Relaxed surfaces of BaSrZnTeO6 (F-43m)

Miller indices refer to the conventional cell with roughly a = 8.1 Å. A slab's termination, or an adsorbate's site, needn't be the most stable one. Unless it was free, the lattice is the bulk crystal's, which may come from another functional.

A (111) slab (6 Ba, 36 O, 6 Sr, 6 Te and 6 Zn atoms), relaxed in r2SCAN with the first 22 atoms held:
60
Lattice="5.6944 0 0 0 9.8629 0 0 0 29.7483" pbc="T T F"
Zn 0 0 12.549
Zn 2.847 4.931 12.549
Ba 0 3.288 13.712
Ba 2.847 8.219 13.712
O 1.483 0.856 13.76
O 4.212 0.856 13.76
O 2.847 3.219 13.76
O 1.365 5.787 13.76
O 4.33 5.787 13.76
O 0 8.151 13.76
Te 2.847 1.644 14.874
Te 0 6.575 14.874
Sr 0 0 16.037
O 2.847 0.068 15.988
O 1.483 2.432 15.988
O 4.212 2.432 15.988
Sr 2.847 4.931 16.037
O 0 5 15.988
O 1.365 7.363 15.988
O 4.33 7.363 15.988
Zn 0 3.288 17.199
Zn 2.847 8.219 17.199
Zn 2.847 1.655 8.673
O 1.312 2.619 8.881
O 4.383 2.619 8.881
O 2.847 9.711 8.929
Ba 2.847 5.097 9.015
Ba 0 9.65 9.01
O 0 4.949 9.283
O 1.454 7.428 9.264
O 4.24 7.428 9.264
Te 0 3.304 10.149
Te 2.847 8.219 10.238
O 0 1.644 11.132
O 1.416 3.932 11.338
O 4.279 3.932 11.338
Sr 0 6.55 11.257
O 1.517 9.145 11.317
O 4.177 9.145 11.317
O 2.847 6.667 11.425
Sr 2.847 1.661 11.632
Ba 2.847 1.632 18.265
O 1.501 4.106 18.378
O 4.193 4.106 18.378
O 2.847 6.513 18.355
Ba 0 6.616 18.389
O 1.368 9.2 18.391
O 4.327 9.2 18.391
O 0 1.681 18.768
Te 2.847 4.942 19.526
Te 0 9.818 19.666
Sr 0 3.644 20.508
O 0 8.17 20.513
O 1.476 5.682 20.554
O 4.219 5.682 20.554
Sr 2.847 8.034 20.552
O 2.847 3.33 20.671
O 1.38 0.536 20.905
O 4.314 0.536 20.905
Zn 2.847 1.59 21.259

A (110) slab (4 Ba, 24 O, 4 Sr, 4 Te and 4 Zn atoms), relaxed in r2SCAN with the first 16 atoms held:
40
Lattice="5.6944 0 0 0 8.0531 0 0 0 27.0706" pbc="T T F"
Ba 0 0 12.112
Zn 2.847 2.013 12.112
Sr 0 4.027 12.112
O 2.847 4.11 12.112
Te 2.847 6.04 12.112
O 2.847 7.97 12.112
O 1.483 6.04 13.476
O 4.212 6.04 13.476
O 1.365 2.013 13.594
O 4.33 2.013 13.594
Sr 2.847 0 14.959
O 0 0.084 14.959
Te 0 2.013 14.959
O 0 3.943 14.959
Ba 2.847 4.027 14.959
Zn 0 6.04 14.959
O 1.453 1.955 8.044
O 4.241 1.955 8.044
Ba 2.847 3.912 9.133
Te 0 1.994 9.187
Sr 2.847 0.301 9.347
O 0 4.059 9.301
O 0 8.007 9.318
Zn 0 6.04 9.524
O 1.332 2.035 10.666
O 4.362 2.035 10.666
O 1.533 6.035 10.718
O 4.162 6.035 10.718
O 1.314 2.008 16.353
O 4.38 2.008 16.353
O 1.515 6.062 16.404
O 4.18 6.062 16.404
Zn 2.847 2.014 17.547
Sr 0 4.327 17.723
O 2.847 0.032 17.77
O 2.847 3.981 17.752
Te 2.847 6.021 17.884
Ba 0 7.938 17.938
O 1.394 5.981 19.026
O 4.301 5.981 19.026

A (111) slab (3 Ba, 18 O, 3 Sr, 3 Te and 3 Zn atoms), relaxed in r2SCAN with the first 10 atoms held:
30
Lattice="5.6944 0 0 -2.8472 4.9315 0 0 0 28.5859" pbc="T T F"
Ba 0 3.288 12.549
O 1.483 0.856 12.598
O 4.212 0.856 12.598
O 2.847 3.219 12.598
Te 2.847 1.644 13.712
O 2.847 0.068 14.826
O 1.483 2.432 14.826
O 4.212 2.432 14.826
Sr 0 0 14.874
Zn 0 3.288 16.037
Ba 0 0 7.761
O -1.383 2.489 8.018
O 1.383 2.489 8.018
O 0 4.884 8.018
Te 0 3.288 9.027
Sr 2.847 1.644 9.998
O 0 1.713 10.203
O -1.364 4.075 10.203
O 1.364 4.075 10.203
Zn 0 0 11.287
Ba 2.847 1.644 17.095
O 0 1.606 17.391
O -1.456 4.128 17.391
O 1.456 4.128 17.391
Te 0 0 18.498
Sr 0 3.288 19.328
O 1.362 0.786 19.637
O 4.333 0.786 19.637
O 2.847 3.359 19.637
Zn 2.847 1.644 20.426

A (331) slab (6 Ba, 36 O, 6 Sr, 6 Te and 6 Zn atoms), relaxed in r2SCAN with the first 21 atoms held:
60
Lattice="5.6944 0 0 2.8472 12.4106 0 0 0 27.6937" pbc="T T F"
Zn 2.847 3.266 11.999
O 4.212 7.498 12.404
O 7.177 7.498 12.404
O 2.847 1.225 12.48
Ba 5.694 1.306 12.461
Te 5.694 11.757 12.923
O 1.365 3.606 13.442
O 4.33 3.606 13.442
Sr 2.847 9.798 13.385
O 5.694 9.879 13.366
Zn 5.694 7.838 13.847
O 5.694 5.797 14.328
Ba 2.847 5.879 14.309
O 4.33 12.07 14.251
O 7.059 12.07 14.251
Te 5.694 3.919 14.771
Sr 2.847 1.96 15.232
O 5.694 2.041 15.213
O 4.212 8.178 15.29
O 7.177 8.178 15.29
Zn 0 0 15.694
O 1.467 2.141 8.063
O 4.227 2.141 8.063
Ba 2.847 4.495 8.565
O 5.694 4.356 8.855
Te 5.694 2.491 9.148
Sr 2.847 0.936 9.669
O 5.694 0.502 9.767
O 4.23 6.858 9.809
O 7.159 6.858 9.809
Zn 2.847 11.125 10.386
Ba 5.694 8.923 10.506
O 1.348 2.808 10.633
O 4.346 2.808 10.633
O 2.847 9.189 10.702
Te 2.847 7.155 11.026
Sr 5.694 5.173 11.183
O 2.847 5.281 11.553
O 4.35 11.381 11.649
O 7.039 11.381 11.649
Ba 5.694 10.547 16.007
O 1.281 4.269 16.193
O 4.413 4.269 16.193
O 2.847 10.296 16.514
Te 2.847 8.373 16.706
Sr 5.694 6.596 16.761
O 2.847 6.443 17.012
O 1.509 0.382 17.114
O 4.185 0.382 17.114
Zn 2.847 4.482 17.273
O 2.847 2.66 17.971
Ba 5.694 2.569 18.107
O 4.242 8.429 18.052
O 7.146 8.429 18.052
Te 2.847 0.741 18.541
Zn 5.694 9.358 18.767
O 5.694 11.174 18.937
Sr 2.847 11.495 18.897
O 1.404 0.962 19.681
O 4.291 0.962 19.681

A (210) slab (6 Ba, 36 O, 6 Sr, 6 Te and 6 Zn atoms), relaxed in r2SCAN with the first 30 atoms held:
60
Lattice="8.0531 0 0 -4.0265 9.0036 0 0 0 27.3926" pbc="T T F"
O 2.013 1.838 11.352
Te -2.013 6.303 11.427
O -0.084 6.303 11.427
Zn 2.013 6.303 11.427
O 4.11 6.303 11.427
O 6.04 1.763 11.501
Sr 0 3.601 12.327
Ba 4.027 3.601 12.327
O -2.013 8.028 12.29
O 2.013 8.178 12.364
O -0.084 0.9 13.227
Zn 2.013 0.9 13.227
O 4.11 0.9 13.227
Te 6.04 0.9 13.227
O -2.013 5.44 13.153
O 2.013 5.365 13.302
O 6.04 2.626 14.09
Ba 0 7.203 14.128
Sr 4.027 7.203 14.128
O 2.013 2.776 14.165
O 6.04 0.037 14.953
Zn -2.013 4.502 15.028
O 0.084 4.502 15.028
Te 2.013 4.502 15.028
O 3.943 4.502 15.028
O -2.013 8.966 15.103
Ba 0 1.801 15.928
Sr 4.027 1.801 15.928
O 2.013 6.228 15.891
O -2.013 6.377 15.966
O 2.083 3.817 8.044
Ba 0.186 5.522 8.818
O 2.076 0.947 8.86
Sr 3.812 5.367 9.077
Te 2.016 2.668 9.542
O 2.071 7.057 9.543
O -0.029 2.735 9.616
O 4.077 2.742 9.647
O -2.019 7.117 9.697
Zn 6.05 2.781 9.842
Ba 4.005 8.944 10.377
O -2.008 4.601 10.515
Sr 3.829 0.021 10.587
O 1.976 4.331 10.597
O 4.065 8.057 16.742
Zn 2.007 8.224 16.737
O 2.002 3.732 16.816
O -0.006 8.015 16.767
O 6.019 3.631 16.856
Te -1.991 8.114 16.873
O 2.112 0.881 17.511
Sr -0.237 5.445 17.615
O 6.012 1.042 17.807
Ba 4.093 5.508 17.828
Zn 1.993 2.515 18.41
O 4.053 2.795 18.543
Te 6.025 2.777 18.544
O -1.97 7.142 18.461
O -0.038 2.833 18.555
O 6.038 4.346 19.514
